Relaxed point defects in CaSn2O3 (Pnma)

Each is one defect in a periodic cell, named by the atoms that it adds and removes. Nearby atoms may have rearranged, and its site needn't be the most stable one. Unless it was free, the lattice is the bulk crystal's, which may come from another functional.

One interstitial H atom (Ca16HO48Sn32, charge +1), relaxed in r2SCAN+rVV10:
97
Lattice="11.4435 0 0 5.7217 0 -10.7741 0 13.9427 0" pbc="T T T"
Sn 12.799 8.388 -10.751
Sn 7.079 12.456 -10.756
Sn 12.802 12.521 -10.749
Ca 7.015 3.479 -10.608
Ca 12.73 3.479 -10.563
O 6.785 10.371 -10.118
O 12.518 10.452 -10.144
O 8.522 1.957 -9.659
O 14.253 1.983 -9.582
O 8.509 5.016 -9.612
O 14.251 4.988 -9.584
O 5.725 5.025 -9.253
O 5.698 1.984 -9.248
O 11.377 1.99 -9.248
O 11.377 4.978 -9.25
O 9.645 10.459 -8.724
O 15.375 10.465 -8.72
Sn 7.231 6.246 -8.537
Sn 7.261 1.059 -8.262
Ca 9.816 3.481 -8.288
Ca 15.57 3.493 -8.283
Sn 12.949 1.424 -8.051
Sn 12.945 5.546 -8.051
Sn 9.942 8.42 -8.088
Sn 15.669 8.42 -8.094
Sn 9.94 12.52 -8.096
Sn 15.669 12.523 -8.096
Ca 7.314 10.467 -7.857
Ca 13.032 10.47 -7.887
H 6.857 3.584 -7.805
O 13.26 3.488 -7.44
O 7.553 3.093 -7.335
O 5.798 8.963 -6.887
O 11.517 8.958 -6.913
O 5.788 11.958 -6.889
O 11.514 11.972 -6.908
O 14.374 8.963 -6.575
O 8.66 11.951 -6.554
O 14.375 11.968 -6.57
O 8.659 8.976 -6.547
O 4.736 3.513 -6.049
O 10.346 3.498 -6.037
Ca 4.447 10.467 -5.577
Ca 10.188 10.469 -5.576
Sn 4.406 1.444 -5.425
Sn 10.084 1.432 -5.415
Sn 4.403 5.562 -5.401
Sn 10.083 5.556 -5.404
Sn 12.809 8.392 -5.378
Sn 7.091 12.524 -5.359
Sn 12.809 12.531 -5.374
Sn 7.093 8.424 -5.338
Ca 12.725 3.493 -5.198
Ca 7.016 3.481 -5.106
O 12.523 10.459 -4.771
O 6.787 10.47 -4.733
O 2.824 1.997 -4.242
O 8.542 1.979 -4.178
O 2.82 4.985 -4.225
O 8.536 4.993 -4.178
O 5.675 1.977 -3.857
O 11.401 1.98 -3.9
O 11.394 5.001 -3.884
O 5.673 5 -3.841
O 3.929 10.445 -3.322
O 9.656 10.451 -3.324
Ca 4.146 3.483 -2.897
Ca 9.89 3.48 -2.886
Sn 1.533 1.413 -2.712
Sn 1.53 5.543 -2.692
Sn 4.228 8.386 -2.727
Sn 9.911 8.389 -2.738
Sn 4.215 12.517 -2.71
Sn 9.94 12.513 -2.706
Sn 7.245 1.413 -2.649
Sn 7.247 5.543 -2.638
Ca 1.587 10.452 -2.532
Ca 7.298 10.462 -2.479
O 1.798 3.48 -2.082
O 7.536 3.479 -2.042
O 5.781 8.943 -1.512
O 11.5 8.933 -1.533
O 11.506 11.928 -1.501
O 5.779 11.965 -1.505
O 2.925 8.946 -1.183
O 8.643 8.942 -1.185
O 2.917 11.933 -1.18
O 8.646 11.955 -1.176
O 4.665 3.49 -0.64
O 10.393 3.486 -0.612
Ca 10.141 10.44 -0.199
Ca 4.459 10.451 -0.199
Sn 4.408 1.419 -0.044
Sn 10.095 1.42 -0.005
Sn 4.406 5.538 -0.038
Sn 10.082 5.533 -0.024
Sn 1.351 8.402 -0.048

One interstitial H atom (Ca16HO48Sn32, charge -1), loosely relaxed in r2SCAN+rVV10:
97
Lattice="11.4435 0 0 5.7217 0 -10.7741 0 13.9427 0" pbc="T T T"
Sn 10.192 0.993 -10.702
Ca 12.667 3.384 -10.717
Ca 7.062 3.512 -10.67
Sn 12.787 8.339 -10.693
Sn 7.066 8.385 -10.663
Sn 7.079 12.481 -10.61
Sn 12.754 12.455 -10.602
H 10.223 7.429 -10.295
O 6.762 10.426 -10
O 12.469 10.373 -10.016
O 8.6 2.014 -9.764
O 14.268 1.965 -9.692
O 14.259 4.957 -9.738
O 8.563 5.086 -9.716
O 11.393 4.949 -9.501
O 5.708 1.991 -9.376
O 5.689 5.016 -9.388
O 11.392 1.932 -9.224
O 9.608 10.4 -8.566
O 15.331 10.461 -8.603
Ca 9.888 3.513 -8.424
Ca 15.609 3.501 -8.42
Sn 7.31 1.433 -8.211
Sn 12.938 5.54 -8.245
Sn 7.25 5.579 -8.162
Sn 13.012 1.441 -8.093
Sn 15.636 8.398 -7.973
Sn 9.889 12.489 -7.988
Sn 15.63 12.533 -8.024
Sn 9.853 8.311 -7.841
Ca 12.98 10.448 -7.765
Ca 7.286 10.447 -7.738
O 7.569 3.503 -7.603
O 13.273 3.516 -7.547
O 5.749 8.974 -6.757
O 5.755 11.979 -6.814
O 11.475 11.972 -6.786
O 11.471 8.968 -6.74
O 14.332 8.972 -6.453
O 14.332 11.984 -6.484
O 8.61 11.962 -6.43
O 8.597 9.001 -6.313
O 4.686 3.544 -6.179
O 10.413 3.549 -6.144
Sn 4.392 1.5 -5.547
Sn 10.094 1.486 -5.49
Sn 4.398 5.567 -5.5
Sn 10.16 5.584 -5.479
Ca 4.398 10.51 -5.485
Ca 10.149 10.498 -5.438
Ca 7.071 3.526 -5.319
Ca 12.764 3.52 -5.284
Sn 12.781 12.545 -5.27
Sn 7.031 12.571 -5.267
Sn 12.781 8.42 -5.231
Sn 7.002 8.463 -5.168
O 6.707 10.529 -4.605
O 12.497 10.489 -4.638
O 2.85 2.029 -4.304
O 8.543 2.031 -4.291
O 2.836 5.013 -4.295
O 8.563 5.055 -4.326
O 5.716 2.045 -4.073
O 11.43 2.018 -3.97
O 5.717 5.009 -4
O 11.426 4.986 -3.937
O 3.876 10.492 -3.242
O 9.633 10.483 -3.199
Ca 9.86 3.499 -2.996
Ca 4.227 3.5 -2.909
Sn 1.565 1.463 -2.767
Sn 7.261 5.617 -2.778
Sn 7.11 1.536 -2.678
Sn 1.565 5.555 -2.742
Sn 4.201 8.443 -2.688
Sn 9.924 8.406 -2.621
Sn 9.917 12.553 -2.561
Sn 4.2 12.535 -2.523
Ca 1.555 10.466 -2.391
Ca 7.304 10.468 -2.377
O 7.596 3.596 -2.161
O 1.891 3.506 -2.121
O 5.78 8.94 -1.466
O 11.482 8.96 -1.402
O 5.767 11.884 -1.37
O 11.487 11.96 -1.368
O 5.171 2.455 -1.162
O 2.884 8.927 -1.138
O 8.637 8.959 -1.087
O 2.893 11.872 -1.039
O 8.621 11.959 -1.031
O 10.433 3.477 -0.749
Sn 10.099 5.526 -0.155
Sn 4.372 5.79 -0.154
Sn 10.122 1.432 -0.125
Ca 4.417 10.354 -0.055
Ca 10.145 10.445 -0.078

One interstitial H atom (Ca16HO48Sn32, atomic moments summing to 0.5 μB), loosely relaxed in r2SCAN+rVV10:
97
Lattice="11.4435 0 0 5.7217 0 -10.7741 0 13.9427 0" pbc="T T T"
Sn 10.1 5.545 -10.769
Sn 12.797 8.378 -10.753
Sn 7.047 12.428 -10.751
Sn 12.787 12.505 -10.746
Ca 7.025 3.536 -10.574
Ca 12.744 3.509 -10.556
O 6.757 10.35 -10.159
O 12.504 10.442 -10.14
O 8.529 1.954 -9.676
O 14.274 2.014 -9.59
O 14.266 5.033 -9.577
O 8.536 4.99 -9.531
O 5.713 2.003 -9.256
O 11.397 1.995 -9.251
O 11.393 4.975 -9.24
O 5.726 5.085 -9.243
O 9.633 10.448 -8.73
O 15.36 10.459 -8.735
Sn 7.266 6.203 -8.361
Sn 7.265 1.013 -8.304
Ca 9.829 3.462 -8.268
Ca 15.606 3.543 -8.3
Sn 12.981 1.448 -8.056
Sn 9.939 8.393 -8.112
Sn 15.66 8.403 -8.114
Sn 9.93 12.509 -8.117
Sn 15.666 12.511 -8.109
Sn 12.952 5.57 -8.043
Ca 7.304 10.413 -7.898
Ca 13.025 10.46 -7.886
H 6.955 3.545 -7.725
O 13.275 3.508 -7.441
O 7.596 2.944 -7.29
O 5.781 8.938 -6.889
O 11.509 8.96 -6.906
O 5.784 11.926 -6.915
O 11.51 11.973 -6.922
O 8.659 8.959 -6.55
O 14.374 8.962 -6.579
O 8.649 11.931 -6.581
O 14.377 11.958 -6.572
O 4.753 3.516 -6.06
O 10.364 3.514 -6.02
Ca 4.447 10.452 -5.573
Ca 10.177 10.462 -5.598
Sn 4.416 1.465 -5.436
Sn 10.088 1.452 -5.396
Sn 4.424 5.565 -5.413
Sn 10.079 5.576 -5.397
Sn 12.804 8.399 -5.382
Sn 7.083 12.503 -5.389
Sn 12.805 12.526 -5.383
Sn 7.092 8.4 -5.347
Ca 12.726 3.507 -5.2
Ca 7.036 3.522 -5.112
O 12.514 10.469 -4.77
O 6.765 10.462 -4.745
O 2.831 2.009 -4.245
O 8.55 2.006 -4.165
O 2.828 4.983 -4.239
O 8.552 5.013 -4.141
O 5.686 1.999 -3.867
O 11.408 1.998 -3.883
O 11.405 5.013 -3.874
O 5.675 5.005 -3.837
O 9.598 10.476 -3.364
O 3.924 10.432 -3.318
Ca 4.154 3.497 -2.895
Ca 9.9 3.507 -2.863
Sn 9.892 8.409 -2.772
Sn 1.546 1.428 -2.7
Sn 7.246 1.425 -2.652
Sn 1.551 5.556 -2.695
Sn 4.202 8.361 -2.71
Sn 4.198 12.502 -2.703
Sn 9.914 12.51 -2.718
Sn 7.241 5.554 -2.616
Ca 1.585 10.443 -2.531
Ca 7.27 10.454 -2.491
O 1.814 3.491 -2.065
O 7.537 3.482 -2.031
O 11.481 8.973 -1.625
O 5.761 8.928 -1.502
O 5.759 11.95 -1.498
O 11.49 11.932 -1.523
O 2.896 8.912 -1.178
O 8.621 8.949 -1.209
O 2.901 11.926 -1.174
O 8.628 11.949 -1.181
O 4.673 3.503 -0.637
O 10.413 3.533 -0.593
Ca 4.426 10.42 -0.201
Ca 10.136 10.425 -0.225
Sn 4.421 1.437 -0.054
Sn 1.277 8.3 -0.076
Sn 10.117 1.462 -0.018
Sn 10.105 5.616 -0.018
